Relaxed structures from a DFT study of the Σ89 (13 3 0)[001] symmetric tilt grain boundary in bcc Mo

They can include metastable forms and reference structures, such as a clean host or a free molecule. Learned potentials proposed many of the starting structures, and made any amorphous part.

One form of the boundary (Mo146), relaxed in r2SCAN:
146
Lattice="3.1508 0 0 1.5754 21.0183 0 0 0 34.9496" pbc="T T T"
Mo 3.938 11.793 0.139
Mo 2.363 3.796 0.446
Mo 2.363 16.759 0.583
Mo 0.788 8.731 0.89
Mo 2.363 0.714 1.113
Mo 2.363 13.68 1.302
Mo 0.788 5.682 1.622
Mo 3.938 18.651 1.762
Mo 2.363 10.609 2.046
Mo 0.788 2.615 2.328
Mo 3.938 15.57 2.464
Mo 2.363 7.559 2.811
Mo 2.363 20.558 2.971
Mo 3.938 12.499 3.195
Mo 2.363 4.499 3.521
Mo 2.363 17.471 3.628
Mo 0.788 9.439 3.986
Mo 2.363 1.439 4.198
Mo 2.363 14.396 4.353
Mo 0.788 6.386 4.718
Mo 3.938 19.37 4.814
Mo 2.363 11.307 5.087
Mo 0.788 3.321 5.435
Mo 3.938 16.288 5.518
Mo 2.363 8.272 5.932
Mo 0.788 0.252 6.051
Mo 3.938 13.217 6.212
Mo 2.363 5.186 6.574
Mo 2.363 18.158 6.64
Mo 0.788 10.125 7.092
Mo 2.363 2.123 7.328
Mo 2.363 15.123 7.397
Mo 0.788 7.113 7.772
Mo 3.938 20.067 7.816
Mo 2.363 12.033 8.018
Mo 0.788 3.927 8.571
Mo 3.938 16.918 8.615
Mo 0.788 0.924 9.179
Mo 2.363 9.055 9.23
Mo 3.938 14.008 9.215
Mo 2.363 5.798 9.488
Mo 2.363 18.752 9.527
Mo 2.363 12.354 10.542
Mo 2.363 2.697 10.731
Mo 0.788 7.521 10.816
Mo 2.363 15.605 10.794
Mo 3.938 20.56 10.793
Mo 0.788 10.487 11.407
Mo 2.363 18.639 12.03
Mo 2.363 5.603 12.057
Mo 3.938 13.704 12.249
Mo 0.788 0.818 12.411
Mo 2.363 8.714 12.637
Mo 3.938 16.717 12.9
Mo 0.788 3.757 13.034
Mo 2.363 11.778 13.416
Mo 3.938 19.87 13.742
Mo 0.788 6.841 13.857
Mo 2.363 14.869 14.073
Mo 2.363 1.929 14.266
Mo 0.788 9.915 14.532
Mo 2.363 17.922 14.896
Mo 2.363 4.956 15.021
Mo 3.938 12.986 15.283
Mo 0.788 0.03 15.513
Mo 2.363 8.039 15.714
Mo 3.938 16.046 16
Mo 0.788 3.091 16.156
Mo 2.363 11.104 16.452
Mo 3.938 19.124 16.736
Mo 0.788 6.156 16.889
Mo 2.363 14.168 17.18
Mo 2.363 1.191 17.372
Mo 0.788 9.225 17.614
Mo 2.363 17.223 17.921
Mo 2.363 4.259 18.057
Mo 3.938 12.287 18.365
Mo 2.363 20.304 18.588
Mo 2.363 7.338 18.777
Mo 3.938 15.336 19.097
Mo 0.788 2.367 19.236
Mo 2.363 10.409 19.521
Mo 3.938 18.403 19.803
Mo 0.788 5.448 19.939
Mo 2.363 13.459 20.286
Mo 2.363 0.46 20.446
Mo 0.788 8.519 20.67
Mo 2.363 16.52 20.995
Mo 2.363 3.547 21.103
Mo 3.938 11.579 21.461
Mo 2.363 19.58 21.673
Mo 2.363 6.623 21.828
Mo 3.938 14.633 22.192
Mo 0.788 1.648 22.288
Mo 2.363 9.711 22.562
Mo 3.938 17.698 22.91
Mo 0.788 4.73 22.992
Mo 2.363 12.746 23.407
Mo 3.938 20.766 23.526
Mo 0.788 7.801 23.687
Mo 2.363 15.832 24.049
Mo 2.363 2.861 24.115
Mo 3.938 10.893 24.566
Mo 2.363 18.895 24.803
Mo 2.363 5.895 24.872
Mo 3.938 13.905 25.247
Mo 0.788 0.951 25.291
Mo 2.363 8.985 25.493
Mo 3.938 17.091 26.046
Mo 0.788 4.101 26.089
Mo 0.788 7.011 26.69
Mo 2.363 11.963 26.704
Mo 3.938 20.094 26.654
Mo 2.363 2.266 27.002
Mo 2.363 15.22 26.963
Mo 2.363 8.664 28.016
Mo 2.363 18.321 28.206
Mo 0.788 0.458 28.267
Mo 2.363 5.413 28.268
Mo 3.938 13.497 28.291
Mo 3.938 10.531 28.882
Mo 2.363 2.379 29.505
Mo 2.363 15.415 29.532
Mo 0.788 7.315 29.723
Mo 3.938 20.201 29.886
Mo 2.363 12.304 30.112
Mo 0.788 4.301 30.375
Mo 3.938 17.261 30.509
Mo 2.363 9.24 30.891
Mo 0.788 1.148 31.217
Mo 3.938 14.178 31.332
Mo 2.363 6.149 31.548
Mo 2.363 19.089 31.741
Mo 3.938 11.103 32.007
Mo 2.363 3.096 32.37
Mo 2.363 16.062 32.495
Mo 0.788 8.033 32.757
Mo 3.938 20.989 32.988
Mo 2.363 12.979 33.188
Mo 0.788 4.972 33.474
Mo 3.938 17.927 33.631
Mo 2.363 9.915 33.927
Mo 0.788 1.895 34.21
Mo 3.938 14.862 34.364
Mo 2.363 6.851 34.655
Mo 2.363 19.827 34.847

One form of the boundary (Mo146), relaxed in r2SCAN:
146
Lattice="3.1508 0 0 1.5754 21.0183 0 0 0 34.945" pbc="T T T"
Mo 1.43 9.578 0.142
Mo 3.028 1.542 0.377
Mo 3.014 14.502 0.466
Mo 1.438 6.516 0.933
Mo 4.604 19.477 1.022
Mo 3.006 11.441 1.257
Mo 1.447 3.445 1.598
Mo 1.444 16.398 1.66
Mo 3.004 8.393 2.089
Mo 1.45 0.359 2.23
Mo 1.431 13.316 2.368
Mo 3.018 5.344 2.823
Mo 3.027 18.306 2.878
Mo 1.427 10.261 3.215
Mo 3.027 2.263 3.444
Mo 3.014 15.216 3.516
Mo 1.428 7.221 4.039
Mo 4.607 20.202 4.109
Mo 3.002 12.132 4.315
Mo 1.455 4.171 4.692
Mo 1.455 17.136 4.726
Mo 2.993 9.077 5.166
Mo 1.456 1.055 5.261
Mo 1.429 14.011 5.358
Mo 3.026 6.063 5.963
Mo 3.046 19.03 5.985
Mo 1.398 10.951 6.276
Mo 3.029 2.97 6.461
Mo 3.012 15.956 6.494
Mo 1.372 7.895 7.211
Mo 4.599 20.842 7.227
Mo 2.98 12.809 7.343
Mo 1.501 4.893 7.818
Mo 1.508 17.886 7.819
Mo 1.427 1.673 8.174
Mo 2.875 9.803 8.182
Mo 1.378 14.705 8.206
Mo 3.151 3.541 9.436
Mo 3.151 6.689 9.436
Mo 1.575 11.779 9.436
Mo 3.151 16.584 9.436
Mo 3.151 19.701 9.436
Mo 1.724 1.673 10.697
Mo 3.427 9.803 10.689
Mo 1.772 14.705 10.665
Mo 1.65 4.893 11.053
Mo 1.643 17.886 11.052
Mo 3.321 12.809 11.528
Mo 1.702 20.842 11.644
Mo 1.778 7.895 11.66
Mo 3.272 2.97 12.41
Mo 3.29 15.956 12.378
Mo 1.752 10.951 12.595
Mo 3.276 6.063 12.908
Mo 3.255 19.03 12.887
Mo 1.722 14.011 13.513
Mo 1.695 1.055 13.61
Mo 3.308 9.077 13.706
Mo 1.696 17.136 14.145
Mo 1.696 4.171 14.18
Mo 3.3 12.132 14.556
Mo 1.723 7.221 14.832
Mo 1.695 20.202 14.762
Mo 3.274 2.263 15.427
Mo 3.288 15.216 15.355
Mo 1.724 10.261 15.656
Mo 3.284 5.344 16.048
Mo 3.275 18.306 15.993
Mo 1.719 13.316 16.504
Mo 1.701 0.359 16.642
Mo 3.297 8.393 16.782
Mo 1.707 16.398 17.211
Mo 1.704 3.445 17.273
Mo 3.296 11.441 17.615
Mo 1.698 19.477 17.849
Mo 1.712 6.516 17.938
Mo 3.288 14.502 18.406
Mo 0.122 1.542 18.495
Mo 1.72 9.578 18.729
Mo 3.282 4.62 19.133
Mo 3.28 17.574 19.071
Mo 1.722 12.625 19.562
Mo 3.276 20.66 19.702
Mo 3.295 7.702 19.84
Mo 1.708 15.674 20.296
Mo 1.699 2.712 20.35
Mo 3.299 10.757 20.688
Mo 1.699 18.755 20.917
Mo 1.712 5.802 20.989
Mo 3.298 13.798 21.512
Mo 0.119 0.816 21.581
Mo 1.725 8.887 21.788
Mo 3.271 3.882 22.198
Mo 3.271 16.848 22.164
Mo 1.733 11.941 22.638
Mo 3.27 19.963 22.734
Mo 3.297 7.007 22.831
Mo 1.7 14.955 23.436
Mo 1.68 1.988 23.457
Mo 3.328 10.067 23.749
Mo 1.697 18.048 23.934
Mo 1.714 5.063 23.966
Mo 0.127 0.176 24.7
Mo 3.354 13.124 24.684
Mo 1.746 8.21 24.815
Mo 3.218 3.133 25.292
Mo 3.225 16.126 25.291
Mo 3.299 19.345 25.647
Mo 3.348 6.313 25.679
Mo 1.851 11.216 25.655
Mo 1.575 1.317 26.908
Mo 1.575 4.434 26.908
Mo 3.151 9.239 26.908
Mo 1.575 14.33 26.908
Mo 1.575 17.477 26.908
Mo 2.954 6.313 28.138
Mo 1.299 11.216 28.161
Mo 3.002 19.345 28.169
Mo 3.084 3.133 28.524
Mo 3.076 16.126 28.526
Mo 1.405 8.21 29.001
Mo 3.024 0.176 29.116
Mo 2.948 13.124 29.132
Mo 1.437 5.063 29.85
Mo 1.454 18.048 29.883
Mo 2.974 10.067 30.067
Mo 1.471 1.988 30.359
Mo 1.451 14.955 30.381
Mo 3.004 7.007 30.985
Mo 3.031 19.963 31.082
Mo 1.418 11.941 31.178
Mo 3.031 3.882 31.618
Mo 3.03 16.848 31.652
Mo 1.426 8.887 32.028
Mo 3.032 0.816 32.235
Mo 3.003 13.798 32.304
Mo 1.439 5.802 32.827
Mo 1.452 18.755 32.9
Mo 3.002 10.757 33.128
Mo 1.451 2.712 33.466
Mo 1.442 15.674 33.52
Mo 3.007 7.702 33.976
Mo 3.025 20.66 34.114
Mo 1.429 12.625 34.255
Mo 3.019 4.62 34.683
Mo 3.022 17.574 34.745

One form of the boundary (Mo140), relaxed in r2SCAN:
140
Lattice="3.1508 0 0 1.5754 21.0183 0 0 0 33.5324" pbc="T T T"
Mo 3.936 13.58 0.144
Mo 2.361 5.572 0.451
Mo 2.361 18.504 0.495
Mo 3.936 10.525 0.93
Mo 2.361 2.487 1.066
Mo 2.361 15.463 1.287
Mo 0.786 7.462 1.655
Mo 3.936 20.405 1.68
Mo 2.361 12.405 2.072
Mo 0.786 4.396 2.307
Mo 3.936 17.337 2.433
Mo 2.361 9.346 2.844
Mo 0.786 1.306 2.897
Mo 3.936 14.287 3.217
Mo 2.361 6.276 3.53
Mo 2.361 19.217 3.535
Mo 3.936 11.22 4.021
Mo 2.361 3.215 4.132
Mo 2.361 16.182 4.388
Mo 2.361 0.11 4.684
Mo 0.786 8.151 4.734
Mo 2.361 13.097 5.105
Mo 0.786 5.085 5.432
Mo 3.936 18.039 5.525
Mo 0.786 2.048 5.932
Mo 2.361 10.019 5.952
Mo 3.936 15.047 6.244
Mo 2.361 19.921 6.456
Mo 2.361 6.922 6.588
Mo 3.936 11.862 7.125
Mo 2.362 3.86 7.314
Mo 2.362 0.872 7.619
Mo 2.362 17.001 7.653
Mo 0.786 8.827 7.783
Mo 2.361 13.775 7.973
Mo 0.786 5.538 8.619
Mo 2.364 20.306 8.974
Mo 0.788 2.498 9.157
Mo 2.362 10.692 9.243
Mo 3.939 15.539 9.264
Mo 2.362 7.439 9.461
Mo 3.94 18.475 9.813
Mo 2.366 13.676 10.524
Mo 2.364 0.794 10.617
Mo 2.364 3.996 10.812
Mo 0.789 9.011 10.853
Mo 2.365 16.771 11.078
Mo 3.941 11.876 11.521
Mo 2.365 19.885 11.79
Mo 2.366 6.995 12.01
Mo 0.789 2.074 12.282
Mo 3.941 14.939 12.318
Mo 2.365 10.063 12.709
Mo 3.94 18.026 12.925
Mo 0.79 5.09 12.956
Mo 2.365 13.072 13.493
Mo 2.365 0.135 13.575
Mo 0.79 8.155 13.864
Mo 2.365 3.238 14.147
Mo 2.365 16.149 14.151
Mo 3.941 11.207 14.622
Mo 2.365 19.24 14.787
Mo 2.365 6.261 14.979
Mo 0.79 1.336 15.379
Mo 3.941 14.266 15.353
Mo 2.365 9.319 15.768
Mo 3.941 17.344 15.998
Mo 0.79 4.396 16.088
Mo 2.365 12.376 16.531
Mo 3.941 20.443 16.613
Mo 0.79 7.438 16.91
Mo 2.365 15.447 17.218
Mo 2.365 2.514 17.261
Mo 0.79 10.493 17.697
Mo 2.365 18.531 17.832
Mo 2.365 5.555 18.053
Mo 0.79 0.613 18.447
Mo 3.941 13.556 18.421
Mo 2.365 8.613 18.839
Mo 3.94 16.622 19.073
Mo 0.79 3.682 19.199
Mo 2.365 11.672 19.61
Mo 3.94 19.713 19.663
Mo 0.79 6.732 19.983
Mo 2.365 1.801 20.302
Mo 2.365 14.742 20.296
Mo 0.79 9.798 20.787
Mo 2.365 17.803 20.899
Mo 2.365 4.836 21.155
Mo 3.94 12.868 21.5
Mo 2.365 20.908 21.45
Mo 2.365 7.921 21.871
Mo 3.94 15.934 22.199
Mo 0.79 2.98 22.291
Mo 2.365 10.999 22.718
Mo 3.94 18.971 22.698
Mo 0.79 5.971 23.01
Mo 2.366 1.097 23.222
Mo 2.365 14.097 23.354
Mo 0.79 9.156 23.891
Mo 2.364 17.158 24.081
Mo 2.364 4.017 24.419
Mo 2.364 20.146 24.385
Mo 3.94 12.191 24.549
Mo 2.365 7.243 24.739
Mo 3.94 15.481 25.385
Mo 2.362 0.713 25.74
Mo 3.938 18.52 25.923
Mo 0.787 5.48 26.03
Mo 2.364 10.327 26.009
Mo 2.364 13.579 26.227
Mo 0.786 2.543 26.579
Mo 2.36 7.343 27.29
Mo 2.362 20.225 27.383
Mo 3.938 12.007 27.619
Mo 2.363 17.022 27.578
Mo 2.362 4.247 27.844
Mo 0.785 9.143 28.287
Mo 2.361 1.133 28.556
Mo 2.36 14.023 28.776
Mo 3.937 18.944 29.048
Mo 0.786 6.08 29.084
Mo 2.361 10.956 29.475
Mo 0.786 2.992 29.691
Mo 3.936 15.928 29.722
Mo 2.361 7.946 30.259
Mo 2.361 20.883 30.341
Mo 3.936 12.863 30.631
Mo 2.361 4.869 30.917
Mo 2.361 17.781 30.913
Mo 0.785 9.811 31.389
Mo 2.361 1.778 31.553
Mo 2.361 14.757 31.745
Mo 0.786 6.752 32.119
Mo 3.936 19.682 32.145
Mo 2.361 11.699 32.535
Mo 0.786 3.674 32.764
Mo 3.936 16.623 32.854
Mo 2.361 8.642 33.298
Mo 0.786 0.575 33.379

The cleaved cell (Mo146), relaxed in r2SCAN:
146
Lattice="3.1508 0 0 1.5754 21.0183 0 0 0 47.9496" pbc="T T F"
Mo 0.799 10.547 6.947
Mo 2.374 18.536 7.189
Mo 2.374 5.595 7.382
Mo 3.95 13.679 7.657
Mo 0.799 0.663 7.852
Mo 2.374 8.817 7.896
Mo 3.95 16.827 8.178
Mo 0.799 3.853 8.342
Mo 2.374 11.839 8.606
Mo 3.95 19.85 8.836
Mo 0.799 6.859 9.034
Mo 2.374 14.864 9.32
Mo 2.374 1.877 9.484
Mo 0.799 9.914 9.824
Mo 2.374 17.924 10.086
Mo 2.374 4.957 10.253
Mo 3.95 12.995 10.588
Mo 2.374 21.014 10.786
Mo 2.374 8.029 10.952
Mo 3.95 16.049 11.253
Mo 0.799 3.067 11.402
Mo 2.374 11.109 11.694
Mo 3.95 19.125 11.936
Mo 0.799 6.151 12.127
Mo 2.374 14.173 12.437
Mo 2.374 1.184 12.6
Mo 0.799 9.222 12.868
Mo 2.374 17.229 13.151
Mo 2.374 4.258 13.289
Mo 3.95 12.287 13.636
Mo 2.374 20.299 13.831
Mo 2.374 7.337 14.008
Mo 3.95 15.348 14.343
Mo 0.799 2.364 14.473
Mo 2.374 10.407 14.766
Mo 3.95 18.41 15.03
Mo 0.799 5.446 15.178
Mo 2.374 13.461 15.53
Mo 2.374 0.466 15.676
Mo 0.799 8.516 15.912
Mo 2.374 16.517 16.229
Mo 2.374 3.547 16.331
Mo 3.95 11.578 16.715
Mo 2.374 19.578 16.908
Mo 2.374 6.619 17.064
Mo 3.95 14.636 17.443
Mo 0.799 1.646 17.527
Mo 2.374 9.706 17.805
Mo 3.95 17.698 18.146
Mo 0.799 4.723 18.239
Mo 2.374 12.741 18.653
Mo 3.95 20.762 18.76
Mo 0.799 7.797 18.929
Mo 2.374 2.855 19.348
Mo 2.374 15.824 19.29
Mo 3.95 10.89 19.818
Mo 2.374 18.884 20.039
Mo 2.374 5.888 20.114
Mo 0.799 0.944 20.527
Mo 3.95 13.908 20.498
Mo 2.374 8.979 20.73
Mo 0.799 4.098 21.342
Mo 3.95 17.083 21.288
Mo 0.799 7.018 21.926
Mo 3.95 20.084 21.889
Mo 2.374 11.968 21.952
Mo 2.374 2.248 22.231
Mo 2.374 15.215 22.217
Mo 2.374 8.684 23.26
Mo 2.374 18.303 23.427
Mo 0.799 0.436 23.506
Mo 2.374 5.429 23.498
Mo 3.95 13.509 23.547
Mo 0.799 10.547 24.128
Mo 2.374 2.37 24.731
Mo 2.374 15.436 24.797
Mo 0.799 7.327 24.955
Mo 3.95 20.19 25.129
Mo 2.374 12.321 25.372
Mo 0.799 4.3 25.588
Mo 3.95 17.271 25.785
Mo 2.374 9.253 26.136
Mo 0.799 1.141 26.448
Mo 3.95 14.193 26.593
Mo 2.374 6.152 26.769
Mo 2.374 19.088 27.01
Mo 3.95 11.117 27.257
Mo 2.374 3.095 27.588
Mo 2.374 16.067 27.772
Mo 0.799 8.04 27.98
Mo 3.95 20.989 28.23
Mo 2.374 12.995 28.463
Mo 0.799 4.969 28.685
Mo 3.95 17.934 28.907
Mo 2.374 9.931 29.172
Mo 0.799 1.89 29.435
Mo 3.95 14.879 29.639
Mo 2.374 6.861 29.869
Mo 2.374 19.829 30.11
Mo 3.95 11.815 30.347
Mo 2.374 3.797 30.604
Mo 2.374 16.77 30.824
Mo 0.799 8.746 31.051
Mo 2.374 0.714 31.299
Mo 2.374 13.708 31.545
Mo 0.799 5.682 31.769
Mo 3.95 18.661 31.998
Mo 2.374 10.644 32.246
Mo 0.799 2.614 32.491
Mo 3.95 15.598 32.712
Mo 2.374 7.578 32.957
Mo 2.374 20.557 33.186
Mo 3.95 12.532 33.426
Mo 2.374 4.509 33.669
Mo 2.374 17.489 33.897
Mo 0.799 9.461 34.119
Mo 2.374 1.432 34.357
Mo 2.374 14.422 34.611
Mo 0.799 6.392 34.835
Mo 3.95 19.377 35.065
Mo 2.374 11.357 35.322
Mo 0.799 3.328 35.56
Mo 3.95 16.31 35.78
Mo 2.374 8.287 36.035
Mo 0.799 0.254 36.262
Mo 3.95 13.233 36.505
Mo 2.374 5.206 36.741
Mo 2.374 18.19 36.966
Mo 0.799 10.171 37.162
Mo 2.374 2.14 37.396
Mo 2.374 15.123 37.659
Mo 0.799 7.085 37.891
Mo 3.95 20.072 38.118
Mo 2.374 12.052 38.439
Mo 0.799 4.014 38.671
Mo 3.95 17.019 38.88
Mo 2.374 9.016 39.128
Mo 0.799 0.976 39.356
Mo 3.95 14.018 39.568
Mo 2.374 5.991 39.806
Mo 2.374 18.965 40.033
Mo 3.95 10.856 40.089
Mo 2.374 2.81 40.322
Mo 2.374 15.762 40.533
Mo 0.799 7.704 40.782
Mo 3.95 20.684 41.003

The cleaved cell (Mo146), relaxed in r2SCAN:
146
Lattice="3.1508 0 0 1.5754 21.0183 0 0 0 47.9496" pbc="T T F"
Mo 2.374 15.507 6.728
Mo 0.799 10.594 7.186
Mo 2.374 18.554 7.384
Mo 2.374 5.613 7.601
Mo 3.95 13.784 7.713
Mo 0.799 0.675 8.061
Mo 2.374 8.831 8.119
Mo 3.95 16.792 8.406
Mo 0.799 3.873 8.556
Mo 2.374 11.832 8.84
Mo 3.95 19.845 9.044
Mo 0.799 6.879 9.249
Mo 2.374 14.873 9.625
Mo 2.374 1.883 9.697
Mo 0.799 9.936 10.048
Mo 2.374 17.942 10.35
Mo 2.374 4.966 10.47
Mo 3.95 12.994 10.777
Mo 0.799 0.01 10.991
Mo 2.374 8.036 11.171
Mo 3.95 16.069 11.498
Mo 0.799 3.08 11.617
Mo 2.374 11.111 11.939
Mo 3.95 19.143 12.157
Mo 0.799 6.165 12.345
Mo 2.374 14.175 12.683
Mo 2.374 1.194 12.821
Mo 0.799 9.237 13.084
Mo 2.374 17.236 13.403
Mo 2.374 4.268 13.508
Mo 3.95 12.297 13.851
Mo 2.374 20.316 14.053
Mo 2.374 7.343 14.233
Mo 3.95 15.353 14.581
Mo 0.799 2.379 14.691
Mo 2.374 10.413 15.003
Mo 3.95 18.419 15.255
Mo 0.799 5.459 15.396
Mo 2.374 13.465 15.767
Mo 2.374 0.472 15.899
Mo 0.799 8.526 16.133
Mo 2.374 16.525 16.474
Mo 2.374 3.552 16.552
Mo 3.95 11.586 16.94
Mo 2.374 19.59 17.138
Mo 2.374 6.623 17.288
Mo 3.95 14.64 17.676
Mo 0.799 1.655 17.75
Mo 2.374 9.711 18.037
Mo 3.95 17.704 18.374
Mo 0.799 4.733 18.457
Mo 2.374 12.745 18.888
Mo 3.95 20.768 18.986
Mo 0.799 7.804 19.151
Mo 2.374 15.83 19.53
Mo 2.374 2.861 19.571
Mo 3.95 10.895 20.046
Mo 2.374 5.892 20.338
Mo 2.374 18.892 20.269
Mo 3.95 13.914 20.727
Mo 0.799 0.953 20.754
Mo 2.374 8.981 20.956
Mo 3.95 17.09 21.52
Mo 0.799 4.103 21.559
Mo 0.799 7.021 22.149
Mo 3.95 20.09 22.115
Mo 2.374 11.97 22.188
Mo 2.374 2.255 22.455
Mo 2.374 15.22 22.451
Mo 2.374 8.683 23.486
Mo 0.799 0.444 23.733
Mo 2.374 5.43 23.731
Mo 2.374 18.314 23.662
Mo 3.95 13.51 23.776
Mo 0.799 10.547 24.354
Mo 2.374 2.367 24.958
Mo 2.374 15.432 25.033
Mo 0.799 7.326 25.179
Mo 3.95 20.189 25.351
Mo 2.374 12.321 25.604
Mo 0.799 4.299 25.809
Mo 3.95 17.269 26.01
Mo 2.374 9.255 26.363
Mo 0.799 1.136 26.677
Mo 3.95 14.192 26.823
Mo 2.374 6.151 26.994
Mo 2.374 19.085 27.24
Mo 3.95 11.115 27.483
Mo 2.374 3.092 27.813
Mo 2.374 16.067 28.01
Mo 0.799 8.036 28.202
Mo 3.95 20.986 28.455
Mo 2.374 12.996 28.697
Mo 0.799 4.965 28.907
Mo 3.95 17.932 29.132
Mo 2.374 9.931 29.401
Mo 0.799 1.883 29.661
Mo 3.95 14.876 29.871
Mo 2.374 6.858 30.092
Mo 2.374 19.822 30.343
Mo 3.95 11.811 30.569
Mo 2.374 3.793 30.826
Mo 2.374 16.766 31.066
Mo 0.799 8.738 31.271
Mo 2.374 0.71 31.521
Mo 2.374 13.709 31.785
Mo 0.799 5.673 31.991
Mo 3.95 18.655 32.223
Mo 2.374 10.642 32.481
Mo 0.799 2.602 32.713
Mo 3.95 15.594 32.948
Mo 2.374 7.573 33.175
Mo 2.374 20.544 33.416
Mo 3.95 12.525 33.638
Mo 2.374 4.504 33.888
Mo 2.374 17.482 34.144
Mo 0.799 9.449 34.333
Mo 2.374 1.427 34.58
Mo 2.374 14.422 34.867
Mo 0.799 6.382 35.056
Mo 3.95 19.366 35.293
Mo 2.374 11.36 35.564
Mo 0.799 3.316 35.779
Mo 3.95 16.298 36.025
Mo 2.374 8.284 36.244
Mo 0.799 0.242 36.482
Mo 3.95 13.229 36.699
Mo 2.374 5.198 36.958
Mo 2.374 18.175 37.22
Mo 0.799 10.153 37.38
Mo 2.374 2.135 37.619
Mo 2.374 15.114 37.983
Mo 0.799 7.078 38.107
Mo 3.95 20.075 38.333
Mo 2.374 12.062 38.669
Mo 0.799 4.009 38.892
Mo 3.95 17.051 39.067
Mo 2.374 9.005 39.334
Mo 0.799 0.97 39.58
Mo 3.95 13.933 39.633
Mo 2.374 5.983 40.014
Mo 2.374 18.971 40.233
Mo 3.95 10.789 40.329
Mo 2.374 2.813 40.54
Mo 0.799 7.705 41.001
Mo 3.95 20.661 41.222
